Relaxed surfaces of Nb3Sn5Ru8Sr2K (P4/mmm)

Miller indices refer to the conventional cell with roughly a = 4.5 Å, c = 20.6 Å. A slab's termination, or an adsorbate's site, needn't be the most stable one. Unless it was free, the lattice is the bulk crystal's, which may come from another functional.

A (001) slab (1 K, 3 Nb, 8 Ru, 5 Sn and 2 Sr atoms), relaxed in r2SCAN+rVV10 with the first 10 atoms held:
19
Lattice="4.4672 0 0 0 4.4672 0 0 0 33.0031" pbc="T T F"
Ru 2.234 0 13.32
Ru 0 2.234 13.32
Nb 0 0 14.872
Sn 2.234 2.234 14.872
Ru 2.234 0 16.425
Ru 0 2.234 16.425
Sn 0 0 18.093
Nb 2.234 2.234 18.124
Ru 2.234 0 19.544
Ru 0 2.234 19.544
Sr 0 0 7.736
Sn 2.234 2.234 8.557
Ru 2.234 0 10.201
Ru 0 2.234 10.201
Sn 0 0 11.65
Nb 2.234 2.234 11.612
Sn 2.234 2.234 21.176
Sr 0 0 21.971
K 2.234 2.234 25.168

A (100) slab (3 K, 9 Nb, 24 Ru, 15 Sn and 6 Sr atoms), relaxed in r2SCAN+rVV10 with the first 19 atoms held:
57
Lattice="4.4672 0 0 0 20.7016 0 0 0 26.728" pbc="T T F"
Nb 0 0 12.247
Ru 2.234 1.553 12.247
Sn 0 3.221 12.247
Ru 2.234 4.672 12.247
Sr 0 7.092 12.247
Sr 0 13.609 12.247
Ru 2.234 16.03 12.247
Sn 0 17.481 12.247
Ru 2.234 19.149 12.247
Sn 2.234 0 14.481
Ru 0 1.553 14.481
Nb 2.234 3.252 14.481
Ru 0 4.672 14.481
Sn 2.234 6.31 14.481
K 2.234 10.351 14.481
Sn 2.234 14.392 14.481
Ru 0 16.03 14.481
Nb 2.234 17.45 14.481
Ru 0 19.149 14.481
Sr 0 6.377 7.339
Sr 0 14.325 7.339
Sn 0 2.994 7.466
Sn 0 17.708 7.466
Nb 0 0 7.868
Ru 2.234 1.536 7.934
Ru 2.234 4.379 7.903
Ru 2.234 16.322 7.903
Ru 2.234 19.165 7.934
K 2.234 10.351 9.558
Sn 2.234 6.246 9.903
Sn 2.234 14.456 9.903
Ru 0 1.534 10.025
Nb 2.234 3.19 9.997
Ru 0 4.612 9.95
Ru 0 16.089 9.95
Nb 2.234 17.512 9.997
Ru 0 19.168 10.025
Sn 2.234 0 10.063
Ru 2.234 1.537 16.728
Sn 0 3.179 16.656
Sn 0 17.523 16.656
Ru 2.234 19.165 16.728
Nb 0 0 16.757
Ru 2.234 4.608 16.756
Ru 2.234 16.094 16.756
Sr 0 6.973 16.902
Sr 0 13.728 16.902
Ru 0 1.498 18.773
Ru 0 19.204 18.773
Nb 2.234 3.037 18.914
Ru 0 4.523 18.876
Ru 0 16.179 18.876
Nb 2.234 17.664 18.914
Sn 2.234 0 19.273
Sn 2.234 5.908 19.298
Sn 2.234 14.793 19.298
K 2.234 10.351 19.56

A (001) slab (2 K, 6 Nb, 16 Ru, 10 Sn and 4 Sr atoms), relaxed in r2SCAN+rVV10:
38
Lattice="4.4672 0 0 0 8.9344 0 0 0 36.2616" pbc="T T F"
K 2.234 2.234 7.93
Sr 0 4.499 11.033
Sr 0 8.903 11.033
Sn 2.234 2.234 11.828
Sn 2.234 6.701 11.834
Ru 2.234 0.008 13.456
Ru 0 2.234 13.453
Ru 2.234 4.46 13.456
Ru 0 6.701 13.467
Sn 0 0 14.909
Nb 2.234 2.234 14.88
Sn 0 4.467 14.909
Nb 2.234 6.701 14.883
Ru 0 2.234 16.574
Ru 2.234 4.469 16.578
Ru 0 6.701 16.582
Ru 2.234 8.933 16.578
Nb 0 0 18.131
Sn 2.234 2.234 18.128
Nb 0 4.467 18.131
Sn 2.234 6.701 18.133
Ru 2.234 0.001 19.684
Ru 0 2.234 19.679
Ru 2.234 4.466 19.684
Ru 0 6.701 19.688
Sn 0 0 21.352
Nb 2.234 2.234 21.379
Sn 0 4.467 21.352
Nb 2.234 6.701 21.382
Ru 0 2.234 22.794
Ru 2.234 4.475 22.805
Ru 0 6.701 22.808
Ru 2.234 8.927 22.805
Sn 2.234 2.234 24.427
Sn 2.234 6.701 24.434
Sr 0 0.031 25.229
Sr 0 4.436 25.229
K 2.234 6.701 28.332

A (101) slab (3 K, 9 Nb, 24 Ru, 15 Sn and 6 Sr atoms), relaxed in r2SCAN+rVV10 with the first 25 atoms held:
57
Lattice="4.4672 0 0 0 21.1781 0 0 0 29.3037" pbc="T T F"
Nb 2.234 1.765 12.145
Sr 0 12.361 12.147
Ru 0 3.153 12.445
Ru 2.234 14.727 12.657
Sn 2.234 4.755 12.79
Sn 0 16.145 12.963
Ru 2.234 17.776 13.315
K 2.234 8.704 13.643
Nb 0 19.294 13.643
Ru 2.234 20.811 13.97
Sn 0 1.264 14.322
Sn 2.234 12.654 14.495
Ru 2.234 2.682 14.628
Ru 0 14.255 14.841
Sr 0 5.048 15.139
Nb 2.234 15.644 15.14
Ru 0 17.305 15.499
Sn 2.234 18.822 15.826
Ru 0 20.34 16.154
Nb 2.234 0.823 16.512
Sr 0 11.419 16.513
Ru 0 2.211 16.812
Ru 2.234 13.784 17.024
Sn 2.234 3.812 17.157
Sn 0 15.203 17.33
Sr 0 14.17 7.478
Sn 0 17.431 8.346
Ru 2.234 15.979 8.476
K 2.234 10.105 8.957
Ru 2.234 18.753 9.114
Nb 0 20.276 9.376
Sn 0 2.128 9.663
Ru 2.234 0.584 9.773
Sn 2.234 13.719 10.026
Sr 0 5.527 10.346
Ru 2.234 3.389 10.398
Ru 0 15.3 10.423
Nb 2.234 16.68 10.773
Ru 0 18.29 11.152
Sn 2.234 19.787 11.514
Ru 0 0.113 11.805
Ru 2.234 16.801 17.694
Nb 0 18.297 18.042
Ru 2.234 19.807 18.342
K 2.234 8.046 18.524
Sn 0 0.256 18.617
Ru 2.234 1.626 19.022
Ru 0 13.357 19.123
Sn 2.234 11.917 19.153
Nb 2.234 14.817 19.497
Sr 0 3.808 19.701
Ru 0 16.376 19.707
Ru 0 19.299 20.326
Sn 2.234 17.719 20.504
Nb 2.234 20.749 20.781
Ru 0 1.031 21.087
Sn 2.234 2.233 21.834

A (101) slab (5 K, 15 Nb, 40 Ru, 25 Sn and 10 Sr atoms), relaxed in r2SCAN+rVV10 with the first 25 atoms held:
95
Lattice="4.4672 0 0 0 21.1781 0 0 0 38.0371" pbc="T T F"
Nb 2.234 0.823 16.512
Sr 0 11.419 16.513
Ru 0 2.211 16.812
Ru 2.234 13.784 17.024
Sn 2.234 3.812 17.157
Sn 0 15.203 17.33
Ru 2.234 16.834 17.682
K 2.234 7.762 18.009
Nb 0 18.351 18.009
Ru 2.234 19.869 18.337
Sn 0 0.321 18.689
Sn 2.234 11.712 18.862
Ru 2.234 1.74 18.995
Ru 0 13.313 19.207
Sr 0 4.106 19.505
Nb 2.234 14.701 19.507
Ru 0 16.363 19.865
Sn 2.234 17.88 20.193
Ru 0 19.398 20.52
Sr 0 10.476 20.88
Nb 2.234 21.059 20.879
Ru 0 1.269 21.178
Ru 2.234 12.842 21.391
Sn 2.234 2.87 21.524
Sn 0 14.261 21.697
Sr 0 14.227 7.422
Sn 0 17.458 8.333
Ru 2.234 16.018 8.457
K 2.234 10.171 8.812
Ru 2.234 18.753 9.14
Nb 0 20.259 9.395
Sn 0 2.078 9.611
Ru 2.234 0.552 9.789
Sn 2.234 13.754 9.958
Sr 0 5.454 10.191
Ru 2.234 3.327 10.33
Ru 0 15.328 10.396
Nb 2.234 16.695 10.774
Ru 0 18.292 11.18
Sn 2.234 19.774 11.562
Ru 0 0.096 11.83
Sr 0 12.475 12.049
Nb 2.234 1.731 12.133
Ru 0 3.119 12.369
Ru 2.234 14.726 12.626
Sn 2.234 4.742 12.653
Sn 0 16.152 12.947
K 2.234 8.574 13.153
Ru 2.234 17.77 13.381
Nb 0 19.301 13.673
Ru 2.234 20.811 14.047
Sn 0 1.284 14.323
Sn 2.234 12.674 14.467
Ru 2.234 2.715 14.631
Ru 0 14.251 14.822
Sr 0 5.013 15.065
Nb 2.234 15.651 15.129
Ru 0 17.29 15.514
Sn 2.234 18.818 15.852
Ru 0 20.347 16.178
Ru 2.234 15.889 22.028
Nb 0 17.414 22.356
K 2.234 6.813 22.604
Ru 2.234 18.94 22.692
Sn 0 20.575 23.058
Sn 2.234 10.76 23.279
Ru 2.234 0.811 23.403
Ru 0 12.351 23.552
Nb 2.234 13.77 23.862
Sr 0 3.144 23.961
Ru 0 15.416 24.16
Sn 2.234 16.926 24.53
Ru 0 18.463 24.82
Nb 2.234 20.065 25.242
Sr 0 9.628 25.453
Ru 0 0.311 25.577
Ru 2.234 11.949 25.809
Sn 2.234 1.83 26.028
Sn 0 13.354 25.983
Ru 2.234 14.937 26.394
Nb 0 16.419 26.744
Ru 2.234 17.916 27.048
Sn 0 19.523 27.346
K 2.234 6.28 27.505
Ru 2.234 20.861 27.796
Ru 0 11.559 27.875
Sn 2.234 10.111 28.017
Nb 2.234 12.985 28.242
Ru 0 14.528 28.395
Sr 0 1.898 28.522
Ru 0 17.401 29.033
Sn 2.234 15.843 29.229
Nb 2.234 18.839 29.537
Ru 0 20.287 29.832
Sn 2.234 0.302 30.612

A (201) slab (5 K, 15 Nb, 40 Ru, 25 Sn and 10 Sr atoms), relaxed in r2SCAN+rVV10 with the first 32 atoms held:
95
Lattice="4.4672 0 0 0 41.6435 0 0 0 26.314" pbc="T T F"
Ru 2.234 4.166 11.263
Ru 0 24.988 11.263
Sn 2.234 26.616 11.438
Sr 0 6.572 11.522
K 2.234 30.634 11.872
Sr 0 13.052 12.221
Sn 2.234 34.651 12.305
Ru 2.234 15.458 12.481
Ru 0 36.28 12.481
Sn 0 16.901 12.637
Nb 2.234 37.691 12.633
Ru 2.234 18.559 12.816
Ru 0 39.381 12.816
Nb 0 20.103 12.982
Sn 2.234 40.925 12.982
Ru 0 0.825 13.149
Ru 2.234 21.647 13.149
Nb 2.234 2.514 13.331
Sn 0 23.305 13.328
Ru 0 3.926 13.483
Ru 2.234 24.748 13.483
Sn 2.234 5.555 13.659
Sr 0 27.154 13.743
K 2.234 9.572 14.093
Sr 0 33.634 14.442
Sn 2.234 13.59 14.526
Ru 0 15.218 14.702
Ru 2.234 36.04 14.702
Nb 2.234 16.63 14.854
Sn 0 37.483 14.857
Ru 0 18.32 15.036
Ru 2.234 39.142 15.036
Sr 0 14.328 7.419
Sn 2.234 35.723 7.495
Sn 0 17.673 7.91
Ru 0 37 8.103
Ru 2.234 16.247 8.2
Sn 2.234 41.529 8.229
Nb 2.234 38.484 8.257
Ru 2.234 19.072 8.532
Nb 0 20.612 8.634
Sn 0 23.655 8.604
Ru 0 39.973 8.559
Ru 0 1.31 8.893
Nb 2.234 2.869 8.931
Sn 2.234 5.784 8.949
Ru 2.234 22.134 8.873
Sr 0 27.046 8.913
K 2.234 9.925 9.138
Ru 0 4.35 9.162
Ru 2.234 24.99 9.21
Sr 0 34.373 9.777
Sn 2.234 14.174 9.981
Ru 0 15.779 10.208
Ru 2.234 36.63 10.219
Nb 2.234 17.196 10.409
Sn 0 38.032 10.481
Ru 0 18.833 10.604
Ru 2.234 39.677 10.585
Nb 0 41.207 10.73
Sn 2.234 20.357 10.815
Ru 2.234 1.093 10.924
Ru 0 21.89 10.943
Nb 2.234 23.547 11.114
Sn 0 2.711 11.171
Sn 2.234 19.841 15.152
Nb 0 40.655 15.241
Ru 2.234 0.547 15.38
Ru 0 21.37 15.362
Sn 0 2.184 15.484
Nb 2.234 23.007 15.553
Ru 2.234 3.59 15.742
Ru 0 24.424 15.757
Sn 2.234 26.029 15.985
Sr 0 5.887 16.122
Ru 2.234 15.2 16.758
K 2.234 30.251 16.814
Ru 0 35.855 16.846
Sr 0 13.085 17.024
Sn 2.234 34.43 17.027
Nb 2.234 37.355 17.044
Ru 2.234 18.06 17.096
Ru 0 38.92 17.095
Nb 0 19.585 17.335
Ru 0 0.265 17.408
Sn 0 16.535 17.362
Ru 2.234 21.129 17.432
Nb 2.234 1.776 17.716
Sn 2.234 40.356 17.737
Ru 0 3.256 17.846
Ru 2.234 23.953 17.764
Sn 0 22.526 18.054
Sn 2.234 4.58 18.419
Sr 0 25.869 18.548
K 2.234 8.109 19.269

A (201) slab (5 K, 15 Nb, 40 Ru, 25 Sn and 10 Sr atoms), relaxed in r2SCAN+rVV10 with the first 39 atoms held:
95
Lattice="4.4672 0 0 0 41.6435 0 0 0 28.1013" pbc="T T F"
K 2.234 30.634 11.872
Sr 0 13.052 12.221
Sn 2.234 34.651 12.305
Ru 2.234 15.458 12.481
Ru 0 36.28 12.481
Sn 0 16.901 12.637
Nb 2.234 37.691 12.633
Ru 2.234 18.559 12.816
Ru 0 39.381 12.816
Nb 0 20.103 12.982
Sn 2.234 40.925 12.982
Ru 0 0.825 13.149
Ru 2.234 21.647 13.149
Nb 2.234 2.514 13.331
Sn 0 23.305 13.328
Ru 0 3.926 13.483
Ru 2.234 24.748 13.483
Sn 2.234 5.555 13.659
Sr 0 27.154 13.743
K 2.234 9.572 14.093
Sr 0 33.634 14.442
Sn 2.234 13.59 14.526
Ru 0 15.218 14.702
Ru 2.234 36.04 14.702
Nb 2.234 16.63 14.854
Sn 0 37.483 14.857
Ru 0 18.32 15.036
Ru 2.234 39.142 15.036
Sn 2.234 19.863 15.203
Nb 0 40.685 15.203
Ru 2.234 0.585 15.369
Ru 0 21.407 15.369
Sn 0 2.244 15.548
Nb 2.234 23.097 15.552
Ru 2.234 3.687 15.704
Ru 0 24.508 15.704
Sn 2.234 26.137 15.88
Sr 0 6.093 15.964
K 2.234 30.154 16.313
Sr 0 14.33 7.392
Sn 0 17.658 7.904
Ru 2.234 16.233 8.189
Ru 2.234 19.051 8.53
Nb 0 20.586 8.629
Sn 0 23.606 8.553
Sr 0 26.986 8.81
Ru 2.234 22.104 8.86
Ru 2.234 24.936 9.137
K 2.234 10.46 9.308
Sr 0 34.775 9.747
Sn 2.234 14.163 9.975
Ru 0 15.775 10.2
Sn 0 38.169 10.161
Nb 2.234 17.183 10.403
Ru 2.234 36.723 10.467
Ru 0 18.822 10.609
Ru 2.234 39.595 10.744
Sn 0 2.59 10.821
Sn 2.234 20.344 10.812
Nb 0 41.159 10.849
Ru 0 21.871 10.938
Ru 2.234 1.061 11.077
Nb 2.234 23.522 11.087
Sr 0 6.059 11.152
Ru 0 24.938 11.198
Sn 2.234 26.575 11.328
Ru 2.234 3.93 11.429
Sr 0 12.644 16.858
Ru 0 35.882 16.851
Ru 2.234 15.023 16.968
Sn 0 16.454 17.022
Sn 2.234 34.465 17.021
Nb 2.234 37.402 17.032
Ru 0 38.966 17.082
Ru 2.234 18.079 17.266
Ru 0 0.317 17.405
Nb 0 19.599 17.459
Ru 2.234 21.128 17.599
Nb 2.234 1.861 17.692
Sn 0 22.77 17.707
Sn 2.234 40.413 17.722
Ru 0 3.379 17.838
Ru 2.234 24.174 17.963
Sn 2.234 4.736 18.307
Sr 0 26.418 18.408
K 2.234 8.7 19.081
Ru 0 14.87 19.081
Nb 2.234 16.342 19.28
Ru 0 17.886 19.303
Sn 2.234 13.455 19.358
Ru 0 20.846 19.629
Nb 2.234 22.333 19.931
Sn 2.234 19.303 19.973
Ru 0 23.817 20.08
Sn 2.234 25.09 20.693

A (102) slab (3 K, 9 Nb, 24 Ru, 15 Sn and 6 Sr atoms), relaxed in r2SCAN+rVV10 with the first 33 atoms held:
57
Lattice="4.4672 0 0 0 22.5473 0 0 0 31.1245" pbc="T T F"
Ru 0 16.696 12.026
Ru 2.234 0.749 12.442
K 2.234 6.848 12.641
Sn 2.234 18.122 12.641
Ru 2.234 12.947 12.841
Ru 0 19.547 13.256
Sr 0 2.971 13.401
Sn 0 14.28 13.416
Nb 2.234 21.108 13.93
Ru 2.234 15.811 14.077
Sn 2.234 10.558 14.242
Ru 0 22.412 14.492
Nb 0 17.237 14.692
Ru 0 12.062 14.891
Sn 2.234 1.368 15.141
Ru 2.234 18.662 15.307
Nb 2.234 13.366 15.454
Sr 0 8.955 15.983
Sn 0 20.194 15.968
Ru 0 14.926 16.127
Ru 2.234 21.526 16.543
K 2.234 5.078 16.743
Sn 2.234 16.352 16.743
Ru 2.234 11.177 16.942
Ru 0 17.777 17.358
Sr 0 1.201 17.502
Sn 0 12.51 17.517
Nb 2.234 19.338 18.031
Ru 2.234 14.041 18.178
Sn 2.234 8.788 18.344
Ru 0 20.641 18.594
Nb 0 15.467 18.793
Ru 0 10.292 18.993
Sr 0 13.486 7.644
Ru 2.234 15.068 8.949
Sn 0 16.506 9.1
Sn 2.234 12.553 10.007
Ru 2.234 17.624 10.114
Ru 0 13.973 10.735
Nb 0 19.076 10.697
Nb 2.234 15.244 11.361
Ru 2.234 20.468 11.398
Sn 0 22.053 11.646
Sr 0 10.897 11.817
Sn 2.234 22.072 19.328
Ru 2.234 16.846 19.402
Nb 2.234 11.66 19.538
Sn 0 18.377 19.999
Ru 0 13.204 20.059
Ru 2.234 19.614 20.674
K 2.234 3.142 20.853
Sn 2.234 14.339 21.093
Ru 0 15.929 21.236
Sr 0 21.614 21.816
Nb 2.234 17.251 21.989
Ru 0 18.624 22.573
Sn 2.234 19.638 23.562

A (203) slab (5 K, 15 Nb, 40 Ru, 25 Sn and 10 Sr atoms), relaxed in r2SCAN+rVV10 with the first 57 atoms held:
95
Lattice="4.4672 0 0 0 43.5182 0 0 0 30.3126" pbc="T T F"
Sr 0 11.572 12.03
Sn 2.234 19.008 12.089
Sr 0 26.443 12.148
Nb 0 40.767 12.089
Sn 2.234 34.076 12.271
Ru 0 20.485 12.567
Ru 2.234 42.244 12.567
Ru 2.234 13.875 12.775
Ru 0 35.634 12.775
Sn 0 0.313 13.081
Nb 2.234 22.102 13.091
K 2.234 7.784 13.152
Sn 0 15.256 13.222
Nb 2.234 36.985 13.213
Ru 2.234 1.694 13.528
Ru 0 23.453 13.528
Ru 2.234 16.843 13.736
Ru 0 38.602 13.736
Sn 2.234 25.011 14.032
Nb 0 18.32 14.214
Sr 0 32.643 14.155
Sn 2.234 40.079 14.214
Sr 0 3.996 14.273
Sn 2.234 11.629 14.396
Ru 2.234 19.797 14.692
Ru 0 41.556 14.692
Ru 0 13.187 14.9
Ru 2.234 34.946 14.9
Sn 0 21.384 15.206
Nb 2.234 43.173 15.216
Nb 2.234 14.538 15.338
K 2.234 28.855 15.277
Sn 0 36.327 15.347
Ru 0 1.006 15.653
Ru 2.234 22.765 15.653
Ru 0 16.155 15.861
Ru 2.234 37.914 15.861
Sn 2.234 2.564 16.157
Sr 0 10.197 16.28
Sn 2.234 17.632 16.339
Nb 0 39.391 16.339
Sr 0 25.067 16.398
Sn 2.234 32.7 16.521
Ru 0 19.109 16.817
Ru 2.234 40.868 16.817
Ru 2.234 12.499 17.026
Ru 0 34.258 17.026
Nb 2.234 20.726 17.341
Sn 0 42.455 17.331
K 2.234 6.409 17.402
Sn 0 13.88 17.473
Nb 2.234 35.609 17.463
Ru 2.234 0.318 17.778
Ru 0 22.077 17.778
Ru 2.234 15.467 17.986
Ru 0 37.226 17.986
Sn 2.234 23.635 18.282
Sr 0 13.865 7.545
K 2.234 9.824 8.565
Ru 2.234 15.552 8.735
Sn 0 17.012 8.743
Ru 2.234 18.248 9.615
Sr 0 34.78 9.775
Nb 0 19.75 10.049
Sn 2.234 13.152 10.06
Ru 0 14.666 10.601
Ru 2.234 21.183 10.604
Sn 0 22.761 10.718
K 2.234 30.636 10.835
Ru 2.234 36.5 10.897
Sn 0 37.986 10.89
Nb 2.234 16.011 11.089
Ru 0 17.567 11.616
Ru 2.234 23.959 11.551
Ru 2.234 39.263 11.737
Nb 0 16.901 18.491
Sr 0 2.354 18.712
Ru 0 40.118 18.741
Sn 2.234 38.511 18.754
Ru 2.234 18.375 18.942
Sn 2.234 10.442 18.964
Ru 0 11.872 19.077
Nb 2.234 41.521 19.328
Sn 0 19.963 19.38
Nb 2.234 13.296 19.584
Ru 0 42.966 19.828
Ru 2.234 21.288 19.931
Ru 0 14.821 19.952
Sn 2.234 0.564 20.649
Sr 0 23.414 20.786
Sn 2.234 16.077 20.881
Ru 0 17.665 20.867
Nb 2.234 19.065 21.46
Ru 0 20.488 21.916
Sn 2.234 21.613 22.764

A (203) slab (5 K, 15 Nb, 40 Ru, 25 Sn and 10 Sr atoms), relaxed in r2SCAN+rVV10 with the first 57 atoms held:
95
Lattice="4.4672 0 0 0 43.5182 0 0 0 30.3126" pbc="T T F"
Sr 0 11.572 12.03
Sn 2.234 19.008 12.089
Sr 0 26.443 12.148
Nb 0 40.767 12.089
Sn 2.234 34.076 12.271
Ru 0 20.485 12.567
Ru 2.234 42.244 12.567
Ru 2.234 13.875 12.775
Ru 0 35.634 12.775
Sn 0 0.313 13.081
Nb 2.234 22.102 13.091
K 2.234 7.784 13.152
Sn 0 15.256 13.222
Nb 2.234 36.985 13.213
Ru 2.234 1.694 13.528
Ru 0 23.453 13.528
Ru 2.234 16.843 13.736
Ru 0 38.602 13.736
Sn 2.234 25.011 14.032
Nb 0 18.32 14.214
Sr 0 32.643 14.155
Sn 2.234 40.079 14.214
Sr 0 3.996 14.273
Sn 2.234 11.629 14.396
Ru 2.234 19.797 14.692
Ru 0 41.556 14.692
Ru 0 13.187 14.9
Ru 2.234 34.946 14.9
Sn 0 21.384 15.206
Nb 2.234 43.173 15.216
Nb 2.234 14.538 15.338
K 2.234 28.855 15.277
Sn 0 36.327 15.347
Ru 0 1.006 15.653
Ru 2.234 22.765 15.653
Ru 0 16.155 15.861
Ru 2.234 37.914 15.861
Sn 2.234 2.564 16.157
Sr 0 10.197 16.28
Sn 2.234 17.632 16.339
Nb 0 39.391 16.339
Sr 0 25.067 16.398
Sn 2.234 32.7 16.521
Ru 0 19.109 16.817
Ru 2.234 40.868 16.817
Ru 2.234 12.499 17.026
Ru 0 34.258 17.026
Nb 2.234 20.726 17.341
Sn 0 42.455 17.331
K 2.234 6.409 17.402
Sn 0 13.88 17.473
Nb 2.234 35.609 17.463
Ru 2.234 0.318 17.778
Ru 0 22.077 17.778
Ru 2.234 15.467 17.986
Ru 0 37.226 17.986
Sn 2.234 23.635 18.282
Sr 0 13.831 7.615
Ru 2.234 15.554 8.726
Sn 0 17.006 8.733
Ru 2.234 18.235 9.62
Sr 0 34.777 9.772
Nb 0 19.74 10.049
Sn 2.234 13.159 10.062
Ru 0 14.672 10.61
Ru 2.234 21.181 10.603
Sn 0 22.757 10.717
K 2.234 30.624 10.851
Ru 2.234 36.5 10.897
Sn 0 37.985 10.89
Nb 2.234 16.008 11.093
Ru 0 17.568 11.619
Ru 2.234 23.958 11.55
Ru 2.234 39.264 11.737
Nb 0 16.899 18.492
Sr 0 2.353 18.712
Ru 0 40.118 18.742
Sn 2.234 38.511 18.753
Ru 2.234 18.371 18.941
Sn 2.234 10.44 18.964
Ru 0 11.871 19.077
Nb 2.234 41.521 19.328
Sn 0 19.957 19.383
K 2.234 27.366 19.525
Nb 2.234 13.292 19.584
Ru 0 42.964 19.829
Ru 2.234 21.28 19.917
Ru 0 14.818 19.953
Sn 2.234 0.562 20.651
Sr 0 23.378 20.829
Sn 2.234 16.074 20.882
Ru 0 17.661 20.868
Nb 2.234 19.06 21.465
Ru 0 20.479 21.919
Sn 2.234 21.599 22.783

A (112) slab (4 K, 12 Nb, 32 Ru, 20 Sn and 8 Sr atoms), relaxed in r2SCAN+rVV10 with the first 31 atoms held:
76
Lattice="6.3176 0 0 0 21.6441 0 0 0 27.6449" pbc="T T F"
Sn 0 1.236 11.888
Nb 3.159 1.266 11.897
Sr 3.159 12.095 11.899
Ru 1.579 17.854 12.006
Ru 4.738 17.854 12.006
Sn 0 12.843 12.128
Sn 3.159 4.191 12.79
Ru 1.579 20.824 12.912
Ru 4.738 20.824 12.912
Sr 0 4.939 13.018
Nb 0 15.768 13.02
Sn 3.159 15.798 13.029
Ru 1.579 2.164 13.822
Ru 4.738 2.164 13.822
K 3.159 8.056 13.969
Sn 0 18.878 13.969
Nb 3.159 18.878 13.969
Ru 1.579 13.949 14.116
Ru 4.738 13.949 14.116
Nb 0 0.344 14.919
Sn 3.159 0.314 14.909
Sr 0 11.173 14.921
Ru 1.579 16.932 15.027
Ru 4.738 16.932 15.027
Sn 3.159 11.921 15.149
Sn 0 3.269 15.811
Ru 1.579 19.902 15.933
Ru 4.738 19.902 15.933
Sr 3.159 4.017 16.04
Nb 3.159 14.846 16.041
Sn 0 14.876 16.051
K 3.158 10.576 7.378
Sn 6.314 20.723 7.763
Ru 1.321 3.682 7.921
Nb 3.143 20.662 8.124
Ru 1.674 16.079 8.237
Ru 4.642 16.075 8.237
Sn 3.238 2.1 8.714
Sr 6.316 13.456 8.721
Nb 0.029 2.079 8.819
Sn 3.157 13.931 9.011
Ru 1.588 18.888 9.023
Ru 4.711 18.878 9.014
Sr 3.13 5.586 9.64
Sn 6.278 5.03 9.741
Ru 1.577 0.117 9.894
Ru 4.716 0.089 9.916
Nb 3.157 16.797 9.967
Sn 6.315 16.813 10.057
K 6.309 8.94 10.444
Ru 1.599 3.046 10.736
Ru 4.753 3.037 10.764
Nb 6.308 19.812 10.897
Sn 3.154 19.796 11
Ru 1.568 14.878 11.068
Ru 4.747 14.876 11.067
Ru 1.583 1.249 16.825
Ru 4.745 1.218 16.873
Sn 3.171 17.872 17.009
Nb 0.016 17.954 17.06
Ru 1.563 13.027 17.188
Ru 4.761 13.03 17.186
K 0.002 7.287 17.52
Ru 1.55 15.9 17.972
Ru 4.806 15.924 17.981
Nb 3.116 20.893 17.954
Sn 0.086 21.059 18.002
Sn 0 11.098 18.251
Sr 3.159 10.676 18.441
Ru 1.541 18.97 18.738
Ru 4.819 18.988 18.71
Sn 3.117 2.143 18.85
Nb 0.004 14.142 18.948
Sr 6.278 2.637 19.202
Sn 3.176 14.104 19.197
Ru 4.49 0.029 19.647
